Relaxed surfaces of Nd2Cu3Ga5 (P-4m2)

Miller indices refer to the conventional cell with roughly a = 4.2 Å, c = 10.3 Å. A slab's termination, or an adsorbate's site, needn't be the most stable one. Unless it was free, the lattice is the bulk crystal's, which may come from another functional.

A (112) slab (9 Cu, 15 Ga and 6 Nd atoms), relaxed in r2SCAN:
30
Lattice="5.9409 0 0 0 11.8202 0 0 0 22.0013" pbc="T T F"
Ga 4.42 0.442 7.781
Ga 4.411 6.136 7.924
Ga 0.365 4.484 8.16
Nd 1.481 1.47 8.422
Cu 5.753 10.396 8.544
Cu 2.769 4.493 8.562
Nd 1.503 7.455 8.604
Cu 3.155 10.376 8.553
Ga 4.5 2.755 8.738
Ga 4.47 8.382 9.042
Ga 1.481 10.605 10.242
Ga 1.381 4.797 10.565
Nd 4.445 0.013 10.954
Ga 3.091 2.924 11.001
Cu 5.725 2.924 11.001
Nd 4.445 5.836 11.047
Cu 3.045 8.834 11.001
Cu 5.879 8.834 11.001
Ga 1.381 1.051 11.436
Ga 1.481 7.064 11.76
Ga 4.47 9.286 12.959
Ga 4.5 3.094 13.263
Cu 2.769 1.356 13.44
Cu 3.155 7.292 13.448
Nd 1.503 10.214 13.397
Cu 5.753 7.273 13.457
Nd 1.481 4.379 13.579
Ga 0.365 1.364 13.841
Ga 4.411 11.533 14.077
Ga 4.42 5.406 14.22

A (112) slab with S added as an adsorbate (9 Cu, 15 Ga, 6 Nd and 1 S atoms), relaxed in r2SCAN with the first 18 atoms held:
31
Lattice="5.9409 0 0 0 11.8202 0 0 0 22.0013" pbc="T T F"
Ga 4.42 0.442 6.531
Ga 4.411 6.136 6.674
Ga 0.365 4.484 6.91
Nd 1.481 1.47 7.172
Cu 2.769 4.493 7.312
Cu 3.155 10.376 7.303
Cu 5.753 10.396 7.294
Nd 1.503 7.455 7.354
Ga 4.5 2.755 7.488
Ga 4.47 8.382 7.792
Ga 1.481 10.605 8.992
Ga 1.381 4.797 9.315
Nd 4.445 0.013 9.704
Ga 3.091 2.924 9.751
Cu 5.725 2.924 9.751
Nd 4.445 5.836 9.797
Cu 3.045 8.834 9.751
Cu 5.879 8.834 9.751
Ga 1.388 1.044 10.212
Ga 1.49 7.033 10.418
Ga 4.469 9.279 11.665
Ga 4.516 3.047 11.995
Cu 2.785 1.343 12.225
Cu 3.142 7.312 12.248
Cu 5.779 7.305 12.256
Nd 1.501 10.049 12.333
Nd 1.48 4.56 12.484
Ga 0.406 1.374 12.632
Ga 4.449 5.397 12.808
Ga 4.434 11.517 12.857
S 1.493 7.531 13.73

A (112) slab with S added as an adsorbate (9 Cu, 15 Ga, 6 Nd and 1 S atoms), relaxed in r2SCAN with the first 18 atoms held:
31
Lattice="5.9409 0 0 0 11.8202 0 0 0 22.0013" pbc="T T F"
Ga 4.42 0.442 6.531
Ga 4.411 6.136 6.674
Ga 0.365 4.484 6.91
Nd 1.481 1.47 7.172
Cu 2.769 4.493 7.312
Cu 3.155 10.376 7.303
Cu 5.753 10.396 7.294
Nd 1.503 7.455 7.354
Ga 4.5 2.755 7.488
Ga 4.47 8.382 7.792
Ga 1.481 10.605 8.992
Ga 1.381 4.797 9.315
Nd 4.445 0.013 9.704
Ga 3.091 2.924 9.751
Cu 5.725 2.924 9.751
Nd 4.445 5.836 9.797
Cu 3.045 8.834 9.751
Cu 5.879 8.834 9.751
Ga 1.385 1.057 10.192
Ga 1.452 7.059 10.465
Ga 4.498 9.259 11.701
Ga 4.512 3.067 11.963
Cu 3.169 7.282 12.144
Cu 2.789 1.326 12.196
Nd 1.526 10.224 12.168
Cu 5.845 7.3 12.35
Nd 1.462 4.363 12.387
Ga 0.369 1.337 12.601
Ga 4.426 11.498 12.837
Ga 4.276 5.346 13.108
S 0.208 5.989 14.218
